Relaxed crystal structures

Hf2Cu2Ga3 (Cmcm), relaxed in r2SCAN:
{"group": "Cmcm", "cell": {"a": 4.008, "b": 17.272, "c": 6.433}, "sites": [["Hf", "4c", 0, 0.0428, 0.25], ["Hf", "4c", 0, 0.8434, 0.25], ["Cu", "8f", 0, 0.3031, 0.5502], ["Ga", "4c", 0, 0.2144, 0.25], ["Ga", "8f", 0, 0.4343, 0.0587]]}

Ni3CuGa6 (P3m1), relaxed in r2SCAN:
{"group": "P3m1", "cell": {"a": 4.049, "c": 9.745}, "sites": [["Ga", "1a", 0, 0, 0], ["Ga", "1a", 0, 0, 0.5205], ["Cu", "1b", "1/3", "2/3", 0.0925], ["Ga", "1b", "1/3", "2/3", 0.3447], ["Ni", "1b", "1/3", "2/3", 0.5915], ["Ga", "1b", "1/3", "2/3", 0.836], ["Ga", "1c", "2/3", "1/3", 0.2035], ["Ni", "1c", "2/3", "1/3", 0.449], ["Ga", "1c", "2/3", "1/3", 0.699], ["Ni", "1c", "2/3", "1/3", 0.9518]]}

IrCuGa3 (P3m1), relaxed in r2SCAN:
{"group": "P3m1", "cell": {"a": 4.227, "c": 5.019}, "sites": [["Ga", "1a", 0, 0, 0], ["Cu", "1b", "1/3", "2/3", 0.2043], ["Ga", "1b", "1/3", "2/3", 0.6899], ["Ga", "1c", "2/3", "1/3", 0.4223], ["Ir", "1c", "2/3", "1/3", 0.9236]]}

Ir3CuGa6 (P3m1), relaxed in r2SCAN:
{"group": "P3m1", "cell": {"a": 4.193, "c": 10.266}, "sites": [["Ga", "1a", 0, 0, 0], ["Ga", "1a", 0, 0, 0.5242], ["Cu", "1b", "1/3", "2/3", 0.0983], ["Ga", "1b", "1/3", "2/3", 0.3407], ["Ir", "1b", "1/3", "2/3", 0.6019], ["Ga", "1b", "1/3", "2/3", 0.8425], ["Ga", "1c", "2/3", "1/3", 0.2042], ["Ir", "1c", "2/3", "1/3", 0.4423], ["Ga", "1c", "2/3", "1/3", 0.7063], ["Ir", "1c", "2/3", "1/3", 0.9592]]}

Rh2CuGa4 (R-3m), relaxed in r2SCAN:
{"group": "R-3m", "cell": {"a": 4.22, "c": 19.951}, "sites": [["Cu", "3b", 0, 0, 0.5], ["Rh", "6c", 0, 0, 0.2416], ["Ga", "6c", 0, 0, 0.1119], ["Ga", "6c", 0, 0, 0.3682]]}

Ir3Cu3Ga8 (Pm-3m), relaxed in r2SCAN:
{"group": "Pm-3m", "cell": {"a": 5.949}, "sites": [["Ir", "3c", 0, 0.5, 0.5], ["Cu", "3d", 0.5, 0, 0], ["Ga", "8g", 0.252, 0.252, 0.252]]}

Ir3Cu3Ga8 (R-3m), no spin, relaxed in r2SCAN:
{"group": "R-3m", "cell": {"a": 4.211, "c": 40.518}, "sites": [["Ir", "3a", 0, 0, 0], ["Ir", "6c", 0, 0, 0.1272], ["Cu", "6c", 0, 0, 0.3742], ["Cu", "3b", 0, 0, 0.5], ["Ga", "6c", 0, 0, 0.0649], ["Ga", "6c", 0, 0, 0.1918], ["Ga", "6c", 0, 0, 0.3101], ["Ga", "6c", 0, 0, 0.4341]]}

Rh3CuGa6 (P3m1), relaxed in r2SCAN:
{"group": "P3m1", "cell": {"a": 4.159, "c": 10.24}, "sites": [["Ga", "1a", 0, 0, 0], ["Ga", "1a", 0, 0, 0.5162], ["Cu", "1b", "1/3", "2/3", 0.0899], ["Ga", "1b", "1/3", "2/3", 0.3345], ["Rh", "1b", "1/3", "2/3", 0.5932], ["Ga", "1b", "1/3", "2/3", 0.8345], ["Ga", "1c", "2/3", "1/3", 0.1971], ["Rh", "1c", "2/3", "1/3", 0.4363], ["Ga", "1c", "2/3", "1/3", 0.6982], ["Rh", "1c", "2/3", "1/3", 0.9513]]}

Rh2CuGa4 (R3m), no spin, relaxed in r2SCAN:
{"group": "R3m", "cell": {"a": 4.189, "c": 20.295}, "sites": [["Ga", "3a", 0, 0, 0.128], ["Rh", "3a", 0, 0, 0.2533], ["Ga", "3a", 0, 0, 0.3745], ["Rh", "3a", 0, 0, 0.4986], ["Ga", "3a", 0, 0, 0.6366], ["Cu", "3a", 0, 0, 0.7593], ["Ga", "3a", 0, 0, 0.8903]]}

Rh2CuGa4 (R3m), relaxed in r2SCAN:
{"group": "R3m", "cell": {"a": 4.189, "c": 20.329}, "sites": [["Ga", "3a", 0, 0, 0.128], ["Rh", "3a", 0, 0, 0.2531], ["Ga", "3a", 0, 0, 0.3741], ["Rh", "3a", 0, 0, 0.4983], ["Ga", "3a", 0, 0, 0.6362], ["Cu", "3a", 0, 0, 0.7589], ["Ga", "3a", 0, 0, 0.8899]]}

Ir3Cu2Ga7 (R3m), no spin, relaxed in r2SCAN:
{"group": "R3m", "cell": {"a": 4.185, "c": 36.153}, "sites": [["Ga", "3a", 0, 0, 0.0787], ["Ga", "3a", 0, 0, 0.2088], ["Cu", "3a", 0, 0, 0.2866], ["Ga", "3a", 0, 0, 0.354], ["Ir", "3a", 0, 0, 0.4235], ["Ga", "3a", 0, 0, 0.4954], ["Ir", "3a", 0, 0, 0.5801], ["Ga", "3a", 0, 0, 0.6498], ["Cu", "3a", 0, 0, 0.7166], ["Ga", "3a", 0, 0, 0.7902], ["Ir", "3a", 0, 0, 0.8601], ["Ga", "3a", 0, 0, 0.9311]]}

Rh5Cu3Ga11 (R3m), relaxed in r2SCAN:
{"group": "R3m", "cell": {"a": 4.166, "c": 56.406}, "sites": [["Ga", "3a", 0, 0, 0.0487], ["Ga", "3a", 0, 0, 0.1324], ["Cu", "3a", 0, 0, 0.1806], ["Ga", "3a", 0, 0, 0.225], ["Rh", "3a", 0, 0, 0.2755], ["Ga", "3a", 0, 0, 0.321], ["Cu", "3a", 0, 0, 0.3643], ["Ga", "3a", 0, 0, 0.4113], ["Rh", "3a", 0, 0, 0.4558], ["Ga", "3a", 0, 0, 0.5009], ["Ga", "3a", 0, 0, 0.5878], ["Cu", "3a", 0, 0, 0.6358], ["Ga", "3a", 0, 0, 0.6789], ["Rh", "3a", 0, 0, 0.723], ["Ga", "3a", 0, 0, 0.7693], ["Rh", "3a", 0, 0, 0.8218], ["Ga", "3a", 0, 0, 0.8662], ["Rh", "3a", 0, 0, 0.9099], ["Ga", "3a", 0, 0, 0.9552]]}

Ir4Cu2Ga9 (P31m), no spin, relaxed in r2SCAN:
{"group": "P31m", "cell": {"a": 7.321, "c": 5.052}, "sites": [["Ir", "1a", 0, 0, 0.19], ["Cu", "2b", "1/3", "2/3", 0.1843], ["Ga", "1a", 0, 0, 0.6814], ["Ga", "2b", "1/3", "2/3", 0.6673], ["Ga", "3c", 0.3202, 0, 0.0099], ["Ga", "3c", 0.6717, 0, 0.4027], ["Ir", "3c", 0.6436, 0, 0.8991]]}

Ir4Cu2Ga9 (P31m), relaxed in r2SCAN:
{"group": "P31m", "cell": {"a": 7.321, "c": 5.051}, "sites": [["Ir", "1a", 0, 0, 0.19], ["Cu", "2b", "1/3", "2/3", 0.1845], ["Ga", "1a", 0, 0, 0.6814], ["Ga", "2b", "1/3", "2/3", 0.6674], ["Ga", "3c", 0.3202, 0, 0.0097], ["Ga", "3c", 0.6719, 0, 0.4031], ["Ir", "3c", 0.6437, 0, 0.8994]]}

Ir5Cu3Ga12 (P3m1), no spin, relaxed in r2SCAN:
{"group": "P3m1", "cell": {"a": 8.434, "c": 5.061}, "sites": [["Ir", "1a", 0, 0, 0.19], ["Cu", "3d", 0.5003, 0.4997, 0.1808], ["Ga", "1a", 0, 0, 0.6788], ["Ga", "3d", 0.499, 0.501, 0.6648], ["Ir", "3d", 0.171, 0.829, 0.8906], ["Ir", "1c", "2/3", "1/3", 0.9083], ["Ga", "3d", 0.1624, 0.8376, 0.3963], ["Ga", "1c", "2/3", "1/3", 0.4069], ["Ga", "3d", 0.835, 0.165, 0.0009], ["Ga", "1b", "1/3", "2/3", 0.9922]]}

Ir4Cu2Ga9 (Cm), no spin, relaxed in r2SCAN:
{"group": "Cm", "cell": {"a": 21.923, "b": 4.209, "c": 5.071, "beta": 89.76}, "sites": [["Ir", "2a", 0.001, 0, 0.19], ["Cu", "2a", 0.3324, 0, 0.1788], ["Cu", "2a", 0.6702, 0, 0.1795], ["Ga", "2a", -0.0002, 0, 0.6781], ["Ga", "2a", 0.3372, 0, 0.6589], ["Ga", "2a", 0.6666, 0, 0.6632], ["Ir", "2a", 0.1152, 0, 0.8941], ["Ir", "2a", 0.4425, 0, 0.8846], ["Ir", "2a", 0.7807, 0, 0.8977], ["Ga", "2a", 0.1094, 0, 0.3984], ["Ga", "2a", 0.4492, 0, 0.3944], ["Ga", "2a", 0.7784, 0, 0.3997], ["Ga", "2a", 0.2246, 0, 0.9714], ["Ga", "2a", 0.5566, 0, 0.0204], ["Ga", "2a", 0.8906, 0, 0.0102]]}

Ir4Cu2Ga9 (R3), relaxed in r2SCAN:
{"group": "R3", "cell": {"a": 7.305, "c": 15.219}, "sites": [["Ir", "3a", 0, 0, 0.0633], ["Ga", "3a", 0, 0, 0.2277], ["Cu", "3a", 0, 0, 0.3979], ["Ga", "3a", 0, 0, 0.5583], ["Cu", "3a", 0, 0, 0.7337], ["Ga", "3a", 0, 0, 0.8928], ["Ga", "9b", 0.3222, -0.0014, 0.0054], ["Ga", "9b", 0.6725, -0.004, 0.1366], ["Ir", "9b", 0.649, 0.003, 0.9687]]}

Ir4Cu2Ga9 (P-4c2), relaxed in r2SCAN:
{"group": "P-4c2", "cell": {"a": 5.708, "c": 28.744}, "sites": [["Cu", "2c", 0, 0, 0], ["Cu", "2b", 0.5, 0.5, 0.25], ["Cu", "4i", 0, 0.5, 0.3708], ["Ir", "4i", 0, 0.5, 0.0413], ["Ir", "4i", 0, 0.5, 0.2098], ["Ir", "4h", 0.5, 0.5, 0.0834], ["Ir", "4g", 0, 0, 0.1676], ["Ga", "4f", 0.1692, 0.1692, 0.75], ["Ga", "8j", 0.167, 0.1991, 0.0926], ["Ga", "8j", 0.3465, 0.2031, 0.2007], ["Ga", "8j", 0.3442, 0.2309, 0.5244], ["Ga", "8j", 0.3521, 0.238, 0.8573]]}
